Relaxed structures: Pnnm RuP2(001) on P21 HfZrO4(102) [ferroelectric hafnia (210)]

2 cells of RuP2(001) on 1 of HfZrO4(102), with [100] along [010]; the film is strained by −0.9% and −3.6% in the plane and +1.0% along its normal. The learned potential PET-MAD placed the film on the substrate, for up to three pairs of terminations. DFT then relaxed up to 6 Å on each side of the interface, with the rest of the substrate held and the rest of the film rigid, and the same atoms of each slab alone.

The interface (16 Hf, 64 O, 64 P, 32 Ru and 16 Zr atoms), relaxed in r2SCAN+rVV10:
192
Lattice="5.0603 0 0 0 11.3636 0 0 0 56" pbc="T T F"
O 3.863 0.816 7.298
O 4.167 6.34 7.274
Hf 4.895 10.657 7.965
Zr 2.976 5.015 8.088
O 3.683 9.043 8.065
O 1.099 8.945 8.238
O 1.585 3.357 8.347
O 4.101 3.392 8.264
O 1.571 0.053 8.663
Hf 2.758 1.746 8.698
Zr 4.928 7.431 8.795
O 1.618 6.195 9.001
Zr 2.411 9.535 9.68
O 4.08 5.517 9.812
O 4.12 10.899 9.767
Hf 0.184 3.65 9.957
O 3.896 2.052 10.379
O 3.73 8.04 10.509
O 1.351 1.99 10.592
O 1.188 7.996 10.707
O 1.826 4.446 11.004
Hf 2.453 6.366 11.03
O 1.762 10.671 11.319
Zr 0.037 0.485 11.352
O 4.407 3.862 12.021
Zr 2.586 2.762 12.109
Hf 5.035 8.244 12.375
O 4.311 10.126 12.385
O 3.782 6.528 12.681
O 1.254 6.458 12.835
O 3.784 1.19 12.885
O 1.252 1.119 13.04
O 1.805 8.882 13.313
Hf 2.516 10.784 13.337
Zr 5.04 4.938 13.626
O 1.832 3.837 13.652
Zr 2.51 7.18 14.421
O 4.362 8.28 14.396
Hf 5.046 1.334 14.711
O 4.335 3.236 14.734
O 3.782 10.998 15.007
O 3.784 5.66 15.212
O 1.254 10.928 15.162
O 1.252 5.589 15.367
O 1.805 1.988 15.64
Hf 2.516 3.89 15.663
O 1.832 8.307 15.978
Zr 5.04 9.408 15.953
Zr 2.51 0.286 16.748
O 4.362 1.387 16.723
Hf 5.046 5.804 17.038
O 4.335 7.706 17.061
O 3.782 4.105 17.334
O 1.254 4.034 17.489
O 3.784 10.13 17.539
O 1.252 10.059 17.694
O 1.805 6.458 17.967
Hf 2.516 8.36 17.99
O 1.832 1.414 18.305
Zr 5.04 2.514 18.28
O 4.362 5.857 19.049
Zr 2.51 4.756 19.075
O 4.335 0.813 19.388
Hf 5.046 10.274 19.364
O 3.782 8.575 19.661
O 1.254 8.504 19.816
O 3.784 3.236 19.866
O 1.258 3.15 20.05
Hf 2.515 1.443 20.322
O 1.798 10.93 20.317
Zr 0.005 6.958 20.595
O 1.833 5.831 20.677
Zr 2.55 9.246 21.416
O 4.357 10.355 21.363
Hf 4.976 3.333 21.662
O 4.304 5.258 21.704
O 3.746 1.644 21.965
O 3.814 7.691 22.125
O 1.213 1.626 22.209
O 1.295 7.641 22.353
Hf 2.583 5.98 22.742
O 1.523 4.139 22.882
Zr 0 0.051 23.003
O 1.773 10.27 23.018
O 4.053 3.49 23.579
Zr 2.447 2.221 23.8
O 4.188 9.678 23.893
Hf 0.095 7.893 23.97
O 3.948 6.318 24.302
O 3.768 0.814 24.429
O 1.394 6.289 24.538
Zr 0.195 4.666 24.658
O 1.244 0.643 24.856
Hf 2.677 10.498 25.024
O 1.474 8.849 25.272
O 1.64 3.284 25.383
Ru 0.257 0.788 26.925
P 1.022 8.599 26.917
P 4.36 9.955 26.892
P 1.116 2.915 26.976
P 4.374 4.235 26.951
Ru 0.231 6.441 26.996
P 1.869 0.057 28.338
P 3.621 1.46 28.357
P 1.881 5.715 28.381
P 3.592 7.146 28.374
Ru 2.742 3.576 28.512
Ru 2.704 9.28 28.456
P 4.415 9.985 29.848
Ru 0.202 0.753 29.865
P 1.035 2.885 29.905
P 4.441 4.298 29.903
Ru 0.2 6.436 29.884
P 1.017 8.576 29.883
P 1.894 0.042 31.335
P 3.571 1.458 31.339
P 1.9 5.723 31.344
P 3.567 7.147 31.342
Ru 2.726 9.277 31.339
Ru 2.737 3.588 31.357
Ru 0.201 0.748 32.799
P 1.039 2.892 32.797
P 4.434 4.285 32.797
Ru 0.201 6.43 32.799
P 1.039 8.574 32.797
P 4.434 9.967 32.797
P 1.901 0.055 34.257
P 3.566 1.448 34.257
Ru 2.736 3.593 34.256
P 1.901 5.737 34.257
P 3.566 7.13 34.257
Ru 2.736 9.274 34.256
Ru 0.201 0.748 35.716
P 1.039 2.892 35.714
P 4.434 4.285 35.714
Ru 0.201 6.43 35.716
P 1.039 8.574 35.714
P 4.434 9.967 35.714
P 1.901 0.055 37.174
P 3.566 1.448 37.174
Ru 2.736 3.593 37.173
P 1.901 5.737 37.174
P 3.566 7.13 37.174
Ru 2.736 9.274 37.173
Ru 0.201 0.748 38.633
P 1.039 2.892 38.631
P 4.434 4.285 38.631
Ru 0.201 6.43 38.633
P 1.039 8.574 38.631
P 4.434 9.967 38.631
P 1.901 0.055 40.09
P 3.566 1.448 40.09
Ru 2.736 3.593 40.09
P 1.901 5.737 40.09
P 3.566 7.13 40.09
Ru 2.736 9.274 40.09
Ru 0.201 0.748 41.55
P 1.039 2.892 41.548
P 4.434 4.285 41.548
Ru 0.201 6.43 41.55
P 1.039 8.574 41.548
P 4.434 9.967 41.548
P 1.901 0.055 43.007
P 3.566 1.448 43.007
Ru 2.736 3.593 43.007
P 1.901 5.737 43.007
P 3.566 7.13 43.007
Ru 2.736 9.274 43.007
Ru 0.203 0.749 44.459
P 1.04 2.89 44.459
P 4.434 4.291 44.459
Ru 0.203 6.431 44.459
P 1.04 8.572 44.459
P 4.434 9.973 44.459
P 1.908 0.042 45.908
P 3.563 1.461 45.908
Ru 2.736 3.593 45.89
P 1.908 5.724 45.908
P 3.563 7.143 45.908
Ru 2.736 9.275 45.89
Ru 0.204 0.751 47.305
Ru 0.204 6.433 47.305
P 1.043 2.887 47.386
P 4.431 4.293 47.393
P 1.043 8.569 47.386
P 4.431 9.975 47.393
P 1.931 0.047 48.74
P 3.542 1.458 48.737
Ru 2.732 3.591 48.679
P 1.931 5.729 48.74
P 3.542 7.14 48.737
Ru 2.732 9.273 48.679

The strained slab of Pnnm RuP2(001) alone (64 P and 32 Ru atoms), relaxed in r2SCAN+rVV10:
96
Lattice="5.0603 0 0 0 11.3636 0 0 0 35.84" pbc="T T F"
Ru 0.186 0.746 7.048
P 0.984 2.862 7.003
P 4.449 4.312 7.002
Ru 0.186 6.428 7.048
P 0.984 8.543 7.003
P 4.449 9.995 7.003
P 1.854 0.035 8.399
P 3.578 1.458 8.399
Ru 2.716 3.587 8.443
P 1.854 5.717 8.399
P 3.578 7.14 8.399
Ru 2.716 9.269 8.443
Ru 0.186 0.746 9.907
P 1.022 2.882 9.895
P 4.41 4.292 9.895
Ru 0.186 6.428 9.907
P 1.023 8.564 9.895
P 4.41 9.974 9.895
P 1.882 0.035 11.358
P 3.549 1.456 11.357
Ru 2.716 3.587 11.355
P 1.882 5.717 11.358
P 3.549 7.138 11.357
Ru 2.716 9.269 11.355
Ru 0.183 0.745 12.816
P 1.022 2.889 12.815
P 4.416 4.282 12.815
Ru 0.183 6.427 12.816
P 1.022 8.571 12.815
P 4.416 9.964 12.815
P 1.883 0.052 14.274
P 3.548 1.445 14.274
Ru 2.719 3.59 14.274
P 1.883 5.734 14.274
P 3.548 7.127 14.274
Ru 2.719 9.271 14.274
Ru 0.183 0.745 15.733
P 1.022 2.889 15.731
P 4.416 4.282 15.731
Ru 0.183 6.427 15.733
P 1.022 8.571 15.731
P 4.416 9.964 15.731
P 1.883 0.052 17.191
P 3.548 1.445 17.191
Ru 2.719 3.59 17.19
P 1.883 5.734 17.191
P 3.548 7.127 17.191
Ru 2.719 9.271 17.19
P 1.022 2.889 18.648
P 4.416 4.282 18.648
P 1.022 8.571 18.648
P 4.416 9.964 18.648
Ru 0.183 0.745 18.65
Ru 0.183 6.427 18.65
P 1.883 0.052 20.108
P 3.548 1.445 20.108
Ru 2.719 3.59 20.107
P 1.883 5.734 20.108
P 3.548 7.127 20.108
Ru 2.719 9.271 20.107
Ru 0.183 0.745 21.567
P 1.022 2.889 21.565
P 4.416 4.282 21.565
Ru 0.183 6.427 21.567
P 1.022 8.571 21.565
P 4.416 9.964 21.565
P 1.883 0.052 23.024
P 3.548 1.445 23.024
Ru 2.719 3.59 23.024
P 1.883 5.734 23.024
P 3.548 7.127 23.024
Ru 2.719 9.271 23.024
Ru 0.185 0.746 24.476
P 1.022 2.887 24.476
P 4.416 4.288 24.476
Ru 0.185 6.428 24.476
P 1.022 8.569 24.476
P 4.416 9.97 24.476
P 1.89 0.039 25.925
P 3.545 1.458 25.926
Ru 2.719 3.59 25.907
P 1.89 5.721 25.925
P 3.545 7.14 25.926
Ru 2.719 9.272 25.907
Ru 0.187 0.748 27.322
Ru 0.187 6.43 27.322
P 1.026 2.884 27.404
P 4.414 4.29 27.41
P 1.026 8.565 27.404
P 4.414 9.972 27.41
Ru 2.714 3.588 28.696
Ru 2.714 9.27 28.696
P 1.913 0.044 28.757
P 3.525 1.455 28.754
P 1.913 5.726 28.757
P 3.525 7.137 28.754
